Relaxed structures from a DFT study of interstitial Co at the 30° Shockley partial in Si (Fd-3m)

They can include metastable forms and reference structures, such as a clean host or a free molecule. Learned potentials proposed many of the starting structures, and made any amorphous part.

The defect in the dipole's cell (CoSi576, charge +1, net moment 2 μB), relaxed in r2SCAN:
577
Lattice="20.5541 -18.8822 0.9265 19.5229 18.8822 -0.7957 0 0 15.3992" pbc="T T T"
Si 11.997 9.024 -0.315
Si 27.567 9.825 -0.265
Si 16.5 5.887 -0.151
Si 25.381 6.672 -0.176
Si 25.363 9.021 -0.184
Si 14.237 9.804 -0.199
Si 14.27 12.17 -0.171
Si 16.549 3.531 -0.086
Si 23.222 3.532 -0.073
Si 23.171 5.884 -0.126
Si 18.725 6.666 -0.123
Si 18.709 9.022 -0.137
Si 20.932 9.806 -0.134
Si 20.942 12.162 -0.103
Si 16.511 12.949 -0.11
Si 23.161 12.949 -0.13
Si 23.195 15.305 -0.063
Si 21.016 2.741 -0.048
Si 16.582 15.308 -0.023
Si 18.817 16.107 -0.008
Si 12.378 -0.411 0.14
Si 18.913 -0.398 0.08
Si 14.55 0.388 0.067
Si 21.117 0.388 0.059
Si 12.421 -2.778 0.265
Si 25.741 -2.742 0.261
Si 28.087 -6.663 0.405
Si 10.289 -6.035 0.435
Si 10.283 -3.726 0.436
Si 30.329 -5.861 0.518
Si 30.343 -3.478 0.47
Si 8.049 -6.725 0.555
Si 5.878 -2.773 0.672
Si 32.61 -2.716 0.836
Si 5.952 -0.392 0.849
Si 3.788 0.41 0.942
Si 39.557 -0.407 1.07
Si 37.368 0.401 1.125
Si 4.064 2.764 1.163
Si 6.332 3.529 1.244
Si 32.822 -0.374 1.291
Si 6.376 5.894 1.319
Si 33.116 3.619 1.442
Si 33.134 5.955 1.483
Si 8.625 6.646 1.518
Si 28.699 6.72 1.609
Si 28.688 9.058 1.631
Si 10.878 9.83 1.584
Si 9.185 -0.625 1.717
Si 10.949 2.693 1.68
Si 30.91 2.875 1.657
Si 13.137 5.877 1.681
Si 26.505 5.895 1.735
Si 15.361 9.026 1.739
Si 13.173 3.514 1.762
Si 26.543 3.54 1.787
Si 19.842 5.88 1.81
Si 15.368 6.665 1.759
Si 22.059 6.665 1.8
Si 22.039 9.017 1.788
Si 17.593 9.806 1.786
Si 24.254 9.8 1.75
Si 24.256 12.148 1.776
Si 17.613 12.165 1.818
Si 19.842 12.952 1.832
Si 24.471 0.394 1.944
Si 17.678 2.743 1.862
Si 24.344 2.747 1.852
Si 19.894 3.526 1.866
Si 19.897 15.308 1.909
Si 22.119 16.107 1.888
Si 15.595 -0.4 2.04
Si 22.267 -0.401 1.976
Si 28.838 -0.387 1.956
Si 11.245 0.367 2.037
Si 17.8 0.391 2.002
Si 17.967 -16.112 2.099
Si 20.193 -15.318 2.08
Si 20.172 -3.536 2.112
Si 15.723 -2.754 2.127
Si 22.388 -2.752 2.119
Si 20.241 -12.961 2.151
Si 15.824 -12.154 2.206
Si 22.471 -12.178 2.168
Si 15.822 -9.806 2.23
Si 22.486 -9.819 2.196
Si 18.038 -9.025 2.192
Si 24.718 -9.041 2.244
Si 18.014 -6.672 2.179
Si 24.706 -6.68 2.222
Si 13.57 -5.905 2.242
Si 20.231 -5.89 2.169
Si 13.525 -3.552 2.191
Si 26.9 -3.531 2.217
Si 11.388 -9.064 2.348
Si 26.938 -5.893 2.301
Si 9.169 -2.884 2.328
Si 29.126 -2.712 2.307
Si 30.893 0.616 2.269
Si 29.201 -9.854 2.403
Si 11.375 -6.726 2.371
Si 31.458 -6.673 2.475
Si 6.943 -5.956 2.5
Si 6.961 -3.617 2.547
Si 33.704 -5.91 2.665
Si 33.752 -3.545 2.745
Si 7.256 0.365 2.698
Si 36.02 -2.774 2.824
Si 2.72 -0.407 2.861
Si 0.531 0.4 2.914
Si 36.295 -0.419 3.041
Si 34.131 0.385 3.135
Si 7.477 2.706 3.152
Si 34.203 2.766 3.311
Si 32.027 6.722 3.426
Si 9.747 3.432 3.536
Si 29.79 3.72 3.543
Si 9.752 5.823 3.477
Si 29.788 6.028 3.543
Si 11.996 9.023 3.536
Si 11.989 6.644 3.58
Si 27.581 9.812 3.583
Si 14.317 2.734 3.728
Si 27.653 2.769 3.712
Si 16.495 5.882 3.7
Si 23.181 5.884 3.721
Si 18.721 6.664 3.727
Si 25.392 6.673 3.669
Si 18.709 9.021 3.712
Si 25.369 9.024 3.663
Si 14.233 9.81 3.651
Si 20.932 9.807 3.716
Si 14.258 12.179 3.677
Si 20.949 12.163 3.745
Si 16.499 12.952 3.744
Si 23.17 12.951 3.718
Si 27.694 0.401 3.842
Si 21.023 2.742 3.8
Si 16.542 3.525 3.766
Si 23.23 3.531 3.774
Si 16.551 15.311 3.824
Si 23.219 15.308 3.784
Si 18.791 16.106 3.844
Si 18.953 -0.396 3.918
Si 25.522 -0.399 3.913
Si 14.438 0.385 3.948
Si 21.156 0.39 3.898
Si 21.278 -16.114 3.998
Si 16.886 -15.312 4.047
Si 23.519 -15.321 4.022
Si 19.05 -2.749 4.025
Si 12.225 -0.429 4.047
Si 16.919 -12.956 4.112
Si 23.576 -12.962 4.096
Si 19.138 -12.171 4.085
Si 19.145 -9.814 4.114
Si 21.368 -9.033 4.118
Si 21.348 -6.677 4.102
Si 16.902 -5.891 4.104
Si 23.573 -5.899 4.13
Si 16.844 -3.539 4.051
Si 23.52 -3.543 4.062
Si 12.414 -2.775 4.122
Si 25.74 -2.747 4.101
Si 25.818 -12.188 4.161
Si 12.509 -9.83 4.245
Si 25.843 -9.821 4.182
Si 14.714 -9.027 4.165
Si 14.692 -6.678 4.155
Si 28.083 -9.043 4.299
Si 28.092 -6.663 4.252
Si 10.245 -5.914 4.292
Si 10.224 -3.554 4.3
Si 30.348 -3.459 4.292
Si 8.046 -6.724 4.407
Si 30.331 -5.847 4.353
Si 5.92 -2.792 4.515
Si 6.133 -0.43 4.637
Si 32.631 -2.735 4.662
Si 3.926 0.391 4.746
Si 30.937 0.612 4.724
Si 32.988 -0.405 5.027
Si 39.499 -0.408 4.957
Si 37.308 0.397 5.021
Si 4.084 2.755 5.003
Si 6.346 3.519 5.077
Si 6.385 5.887 5.16
Si 33.135 3.616 5.254
Si 33.142 5.953 5.325
Si 30.935 2.867 5.369
Si 8.63 6.644 5.364
Si 10.875 9.837 5.431
Si 10.921 2.679 5.545
Si 13.128 5.864 5.534
Si 28.694 6.727 5.503
Si 28.687 9.063 5.504
Si 13.158 3.498 5.616
Si 26.538 3.549 5.633
Si 26.499 5.901 5.592
Si 15.361 6.658 5.609
Si 22.061 6.664 5.645
Si 15.358 9.021 5.585
Si 22.038 9.016 5.636
Si 17.591 9.802 5.634
Si 24.253 9.797 5.598
Si 24.252 12.145 5.63
Si 28.988 -0.358 5.692
Si 17.682 2.745 5.708
Si 24.341 2.747 5.707
Si 19.897 3.528 5.713
Si 19.845 5.881 5.657
Si 17.615 12.162 5.661
Si 19.844 12.951 5.678
Si 19.896 15.308 5.748
Si 22.124 16.107 5.727
Si 15.631 -0.401 5.846
Si 17.826 0.393 5.824
Si 24.438 0.394 5.83
Si 20.185 -15.317 5.937
Si 22.243 -0.401 5.853
Si 17.958 -16.115 5.956
Si 20.236 -12.96 6.004
Si 22.466 -12.174 6.021
Si 22.486 -9.814 6.047
Si 18.038 -9.024 6.044
Si 18.012 -6.672 6.033
Si 20.228 -5.891 6.021
Si 13.532 -3.555 6.04
Si 20.168 -3.537 5.962
Si 15.728 -2.754 5.969
Si 22.382 -2.754 5.964
Si 11.088 0.348 5.987
Si 15.828 -12.152 6.05
Si 15.823 -9.804 6.08
Si 24.719 -9.035 6.094
Si 24.712 -6.672 6.069
Si 13.576 -5.907 6.085
Si 26.946 -5.881 6.144
Si 26.912 -3.514 6.058
Si 29.147 -2.691 6.131
Si 11.388 -9.065 6.174
Si 11.379 -6.729 6.172
Si 29.201 -9.856 6.25
Si 31.448 -6.662 6.318
Si 9.144 -2.874 6.306
Si 6.937 -5.959 6.355
Si 6.945 -3.622 6.426
Si 33.693 -5.904 6.521
Si 33.733 -3.536 6.603
Si 35.996 -2.767 6.682
Si 2.78 -0.406 6.658
Si 0.588 0.398 6.723
Si 7.091 0.394 6.652
Si 36.167 -0.404 6.931
Si 9.141 -0.622 6.961
Si 33.965 0.423 7.03
Si 7.448 2.723 7.022
Si 34.164 2.785 7.163
Si 9.745 5.828 7.331
Si 32.031 6.72 7.271
Si 9.732 3.44 7.393
Si 29.844 3.558 7.364
Si 29.83 5.917 7.381
Si 11.985 6.643 7.428
Si 11.996 9.022 7.378
Si 27.567 9.827 7.434
Si 16.5 5.887 7.548
Si 25.38 6.674 7.519
Si 25.362 9.022 7.514
Si 14.235 9.804 7.498
Si 14.265 12.172 7.517
Si 27.841 0.423 7.625
Si 14.33 2.735 7.574
Si 27.657 2.77 7.551
Si 16.549 3.531 7.614
Si 23.222 3.533 7.623
Si 23.171 5.885 7.573
Si 18.725 6.666 7.576
Si 18.709 9.023 7.562
Si 20.932 9.806 7.566
Si 20.942 12.162 7.596
Si 16.506 12.949 7.586
Si 23.161 12.948 7.569
Si 23.195 15.304 7.636
Si 25.629 -0.393 7.727
Si 21.016 2.741 7.651
Si 16.56 15.308 7.663
Si 18.803 16.106 7.688
Si 21.29 -16.116 7.841
Si 12.378 -0.411 7.84
Si 18.913 -0.397 7.781
Si 14.55 0.388 7.767
Si 21.118 0.388 7.759
Si 16.866 -15.316 7.9
Si 23.53 -15.324 7.863
Si 23.581 -12.965 7.939
Si 19.133 -12.173 7.937
Si 16.838 -3.537 7.903
Si 23.516 -3.538 7.905
Si 19.045 -2.75 7.876
Si 25.737 -2.744 7.933
Si 16.911 -12.958 7.963
Si 25.823 -12.195 8.005
Si 19.145 -9.816 7.964
Si 25.843 -9.826 8.029
Si 14.708 -9.031 8.015
Si 21.369 -9.033 7.968
Si 14.682 -6.681 8.008
Si 21.352 -6.676 7.951
Si 16.893 -5.89 7.956
Si 23.578 -5.895 7.977
Si 12.422 -2.778 7.965
Si 12.495 -9.816 8.094
Si 28.082 -9.045 8.147
Si 28.085 -6.664 8.098
Si 10.289 -6.034 8.135
Si 10.284 -3.726 8.137
Si 30.32 -3.451 8.138
Si 30.32 -5.843 8.202
Si 8.049 -6.725 8.255
Si 5.879 -2.773 8.372
Si 32.587 -2.72 8.519
Si 5.952 -0.393 8.55
Si 3.788 0.409 8.642
Si 39.556 -0.409 8.77
Si 37.366 0.397 8.819
Si 4.064 2.764 8.864
Si 6.332 3.529 8.944
Si 32.835 -0.382 8.955
Si 6.376 5.893 9.019
Si 33.122 3.614 9.129
Si 33.137 5.953 9.178
Si 8.625 6.645 9.218
Si 30.907 2.9 9.33
Si 28.699 6.723 9.304
Si 28.688 9.06 9.33
Si 10.878 9.826 9.276
Si 9.185 -0.625 9.417
Si 10.949 2.693 9.38
Si 13.137 5.877 9.38
Si 26.503 5.906 9.432
Si 15.36 9.027 9.436
Si 24.254 9.799 9.45
Si 24.345 2.75 9.547
Si 13.173 3.514 9.461
Si 26.54 3.555 9.475
Si 19.842 5.881 9.51
Si 15.368 6.665 9.458
Si 22.059 6.665 9.499
Si 22.039 9.017 9.487
Si 17.592 9.807 9.484
Si 24.256 12.148 9.476
Si 17.612 12.167 9.514
Si 19.84 12.952 9.53
Si 28.831 -0.371 9.631
Si 24.477 0.398 9.634
Si 17.678 2.744 9.561
Si 19.895 3.527 9.565
Si 19.891 15.309 9.603
Si 22.115 16.106 9.585
Si 15.595 -0.4 9.741
Si 22.272 -0.398 9.676
Si 11.245 0.367 9.736
Si 17.8 0.391 9.702
Si 17.966 -16.116 9.796
Si 20.191 -15.319 9.779
Si 20.172 -3.535 9.81
Si 15.724 -2.753 9.827
Si 22.388 -2.751 9.812
Si 20.239 -12.962 9.851
Si 15.825 -12.154 9.903
Si 22.469 -12.179 9.867
Si 15.823 -9.805 9.929
Si 22.484 -9.82 9.896
Si 18.039 -9.024 9.891
Si 24.717 -9.043 9.942
Si 18.015 -6.672 9.878
Si 24.704 -6.681 9.919
Si 13.571 -5.904 9.942
Si 20.232 -5.889 9.868
Si 13.526 -3.552 9.892
Si 26.864 -3.533 9.896
Si 30.903 0.628 9.881
Si 11.388 -9.063 10.048
Si 26.936 -5.895 9.995
Si 9.169 -2.884 10.028
Si 29.076 -2.708 9.967
Si 29.199 -9.855 10.1
Si 11.376 -6.725 10.071
Si 31.46 -6.676 10.15
Si 6.943 -5.956 10.2
Si 6.961 -3.618 10.247
Si 33.705 -5.92 10.361
Si 33.739 -3.555 10.415
Si 7.256 0.365 10.398
Si 36.014 -2.777 10.525
Si 2.718 -0.407 10.561
Si 0.528 0.399 10.614
Si 36.294 -0.423 10.737
Si 34.126 0.375 10.808
Si 7.477 2.706 10.851
Si 34.198 2.761 11.006
Si 32.032 6.721 11.122
Si 9.747 3.432 11.236
Si 29.788 3.73 11.229
Si 9.753 5.823 11.177
Si 29.79 6.038 11.24
Si 11.997 9.025 11.232
Si 11.989 6.644 11.278
Si 27.582 9.811 11.284
Si 14.317 2.735 11.427
Si 27.645 2.798 11.404
Si 16.495 5.882 11.399
Si 23.181 5.884 11.421
Si 18.721 6.664 11.427
Si 25.392 6.675 11.369
Si 18.708 9.021 11.411
Si 25.369 9.025 11.364
Si 14.234 9.808 11.35
Si 20.932 9.807 11.415
Si 14.262 12.178 11.376
Si 20.948 12.164 11.444
Si 16.503 12.951 11.444
Si 23.17 12.95 11.417
Si 27.702 0.436 11.518
Si 21.024 2.743 11.499
Si 16.542 3.525 11.466
Si 23.231 3.531 11.472
Si 16.553 15.31 11.523
Si 23.217 15.308 11.481
Si 18.792 16.107 11.541
Si 18.954 -0.395 11.618
Si 25.527 -0.385 11.61
Si 14.438 0.385 11.648
Si 21.158 0.391 11.597
Si 21.276 -16.115 11.697
Si 16.884 -15.315 11.744
Si 23.519 -15.321 11.722
Si 19.053 -2.748 11.725
Si 12.225 -0.429 11.746
Si 16.917 -12.957 11.81
Si 23.575 -12.962 11.795
Si 19.138 -12.172 11.785
Si 19.144 -9.814 11.813
Si 21.369 -9.033 11.817
Si 21.348 -6.675 11.802
Si 16.903 -5.891 11.804
Si 23.575 -5.896 11.829
Si 16.846 -3.539 11.751
Si 23.511 -3.539 11.761
Si 12.414 -2.775 11.822
Si 25.728 -2.733 11.785
Si 25.818 -12.189 11.861
Si 12.51 -9.83 11.944
Si 25.841 -9.821 11.882
Si 14.715 -9.026 11.863
Si 14.693 -6.678 11.855
Si 28.087 -6.665 11.949
Si 30.232 -3.537 11.948
Si 28.083 -9.046 11.999
Si 10.245 -5.914 11.992
Si 10.224 -3.554 12
Si 8.046 -6.725 12.107
Si 30.349 -5.896 12.054
Si 5.919 -2.792 12.214
Si 6.132 -0.43 12.336
Si 30.994 0.706 12.309
Si 32.729 -2.766 12.389
Si 3.925 0.392 12.446
Si 39.493 -0.407 12.658
Si 37.299 0.398 12.723
Si 4.084 2.756 12.703
Si 33.039 -0.375 12.753
Si 6.347 3.519 12.777
Co 30.86 -1.509 12.857
Si 6.385 5.888 12.86
Si 33.137 3.613 12.956
Si 33.139 5.953 13.024
Si 30.916 2.905 13.082
Si 8.631 6.644 13.063
Si 10.88 9.832 13.131
Si 10.921 2.68 13.245
Si 13.128 5.866 13.234
Si 28.696 6.723 13.205
Si 28.688 9.06 13.204
Si 13.158 3.499 13.315
Si 26.536 3.551 13.338
Si 26.499 5.904 13.294
Si 15.362 6.658 13.308
Si 22.061 6.664 13.345
Si 15.359 9.021 13.286
Si 22.038 9.016 13.336
Si 17.592 9.802 13.334
Si 24.253 9.797 13.299
Si 24.251 12.145 13.33
Si 28.925 -0.341 13.396
Si 17.683 2.745 13.407
Si 24.339 2.75 13.408
Si 19.898 3.528 13.413
Si 19.844 5.882 13.357
Si 17.617 12.161 13.363
Si 19.845 12.951 13.377
Si 19.898 15.308 13.446
Si 22.125 16.107 13.425
Si 15.63 -0.401 13.545
Si 17.826 0.393 13.523
Si 24.442 0.397 13.532
Si 20.184 -15.317 13.636
Si 22.244 -0.4 13.552
Si 17.955 -16.114 13.655
Si 20.236 -12.959 13.704
Si 15.828 -12.154 13.75
Si 22.467 -12.173 13.72
Si 22.486 -9.813 13.746
Si 18.038 -9.025 13.743
Si 18.012 -6.672 13.732
Si 20.229 -5.89 13.721
Si 13.532 -3.556 13.74
Si 20.169 -3.536 13.663
Si 15.729 -2.754 13.668
Si 22.385 -2.752 13.669
Si 11.088 0.348 13.686
Si 15.822 -9.805 13.779
Si 24.721 -9.035 13.795
Si 24.712 -6.67 13.769
Si 13.576 -5.908 13.784
Si 26.95 -5.88 13.845
Si 26.861 -3.508 13.754
Si 11.388 -9.066 13.873
Si 11.379 -6.73 13.872
Si 29.113 -2.77 13.879
Si 29.202 -9.854 13.951
Si 31.463 -6.667 14.034
Si 9.143 -2.874 14.005
Si 6.937 -5.959 14.054
Si 6.943 -3.622 14.125
Si 33.709 -5.908 14.227
Si 33.786 -3.54 14.344
Si 36.032 -2.762 14.398
Si 2.779 -0.405 14.357
Si 0.586 0.399 14.423
Si 7.091 0.394 14.351
Si 36.161 -0.396 14.64
Si 9.141 -0.621 14.661
Si 7.448 2.724 14.721
Si 33.958 0.446 14.772
Si 34.163 2.803 14.877
Si 9.746 5.829 15.031
Si 32.031 6.717 14.973
Si 9.732 3.441 15.092
Si 29.838 3.548 15.097
Si 29.83 5.91 15.087
Si 11.985 6.645 15.129
Si 14.33 2.735 15.274
Si 27.652 2.759 15.254
Si 25.62 -0.395 15.435
Si 27.84 0.406 15.359
Si 21.29 -16.115 15.54
Si 16.869 -15.31 15.601
Si 23.53 -15.323 15.562
Si 23.581 -12.964 15.639
Si 19.135 -12.17 15.637
Si 16.837 -3.537 15.603
Si 23.518 -3.537 15.613
Si 19.045 -2.75 15.577
Si 16.912 -12.954 15.664
Si 25.824 -12.195 15.705
Si 19.146 -9.814 15.664
Si 25.844 -9.825 15.73
Si 14.707 -9.032 15.715
Si 21.37 -9.031 15.668
Si 14.681 -6.682 15.708
Si 21.353 -6.675 15.651
Si 16.892 -5.891 15.656
Si 23.58 -5.894 15.679
Si 12.493 -9.818 15.794
Si 28.083 -9.044 15.847
